Relaxed surfaces of ScHgPb (F-43m)

Miller indices refer to the conventional cell with roughly a = 6.8 Å. A slab's termination, or an adsorbate's site, needn't be the most stable one. Unless it was free, the lattice is the bulk crystal's, which may come from another functional.

A (111) slab (4 Hg, 4 Pb and 4 Sc atoms), relaxed in r2SCAN with the first 6 atoms held:
12
Lattice="4.8337 0 0 -2.4168 4.1861 0 0 0 28.7134" pbc="T T F"
Pb 2.417 1.395 11.397
Hg 0 0 12.383
Sc 0 2.791 13.37
Pb 0 0 15.343
Hg 0 2.791 16.33
Sc 2.417 1.395 17.317
Pb 0 2.791 7.318
Hg 2.417 1.395 8.389
Sc 0 0 9.378
Pb 0 2.791 19.199
Sc 0 0 20.245
Hg 2.417 1.395 21.291

A (110) slab (12 Hg, 12 Pb and 12 Sc atoms), relaxed in r2SCAN with the first 18 atoms held:
36
Lattice="4.8337 0 0 0 13.6718 0 0 0 29.4011" pbc="T T F"
Sc 0 0 12.284
Hg 2.417 1.709 12.284
Pb 0 3.418 12.284
Sc 0 6.836 12.284
Hg 2.417 8.545 12.284
Pb 0 10.254 12.284
Pb 2.417 0 14.701
Sc 2.417 3.418 14.701
Hg 0 5.127 14.701
Pb 2.417 6.836 14.701
Sc 2.417 10.254 14.701
Hg 0 11.963 14.701
Sc 0 0 17.117
Hg 2.417 1.709 17.117
Pb 0 3.418 17.117
Sc 0 6.836 17.117
Hg 2.417 8.545 17.117
Pb 0 10.254 17.117
Pb 0 3.907 7.292
Hg 2.417 2.536 8.262
Hg 0 11.592 9.069
Pb 2.417 7.466 9.533
Hg 0 5.727 9.595
Sc 0 1.767 9.674
Pb 2.417 13.487 9.911
Sc 2.417 10.457 10.223
Sc 2.417 4.418 10.459
Sc 2.417 4.418 18.942
Sc 2.417 10.457 19.178
Pb 2.417 13.487 19.49
Sc 0 1.767 19.727
Hg 0 5.727 19.806
Pb 2.417 7.466 19.868
Hg 0 11.592 20.333
Hg 2.417 2.536 21.139
Pb 0 3.907 22.109

A (211) slab (10 Hg, 10 Pb and 10 Sc atoms), relaxed in r2SCAN with the first 9 atoms held:
30
Lattice="4.8337 0 0 0 11.8401 0 0 0 28.8537" pbc="T T F"
Hg 0 0.987 13.031
Sc 0 3.947 13.031
Pb 0 9.867 13.031
Sc 2.417 0 14.427
Pb 2.417 5.92 14.427
Hg 2.417 8.88 14.427
Pb 0 1.973 15.822
Hg 0 4.933 15.822
Sc 0 7.893 15.822
Hg 2.417 6.421 7.728
Pb 0 2.297 8.117
Hg 2.417 0.622 8.593
Pb 2.417 9.52 8.619
Sc 2.417 3.763 9.046
Pb 0 5.812 10.07
Hg 0 8.815 10.202
Sc 0 11.775 10.225
Pb 2.417 1.861 11.546
Sc 2.417 7.898 11.631
Hg 2.417 4.935 11.689
Hg 2.417 1.055 17.154
Pb 2.417 9.905 17.197
Sc 2.417 4.214 17.503
Pb 0 6.136 18.481
Sc 0 0.497 18.694
Hg 0 9.387 19.093
Sc 2.417 7.75 19.238
Pb 2.417 1.949 19.982
Sc 0 3.681 20.17
Hg 2.417 5.257 20.803

A (331) slab (10 Hg, 10 Pb and 10 Sc atoms), relaxed in r2SCAN with the first 12 atoms held:
30
Lattice="4.8337 0 0 2.4168 10.5348 0 0 0 29.7985" pbc="T T F"
Pb 4.834 4.436 12.155
Hg 2.417 2.772 12.547
Sc 4.834 1.109 12.939
Pb 2.417 8.317 13.723
Hg 4.834 6.654 14.115
Sc 2.417 4.99 14.507
Pb 2.417 1.663 15.291
Hg 0 0 15.683
Sc 4.834 8.871 16.075
Pb 4.834 5.545 16.86
Hg 2.417 3.881 17.252
Sc 4.834 2.218 17.644
Hg 2.417 1.223 7.29
Pb 4.834 2.99 8.332
Sc 4.834 0.101 8.508
Pb 2.417 7.439 8.728
Hg 4.834 5.793 9.24
Sc 2.417 4.061 9.846
Pb 2.417 0.595 10.531
Hg 2.417 9.346 11.055
Sc 4.834 7.7 11.392
Pb 2.417 9.641 18.488
Hg 4.834 7.732 18.722
Sc 2.417 6.008 19.325
Pb 2.417 2.728 19.945
Sc 4.834 10.09 20.377
Hg 4.834 1.012 21.238
Sc 4.834 4.099 21.336
Pb 4.834 7.149 21.576
Hg 2.417 5.28 22.355
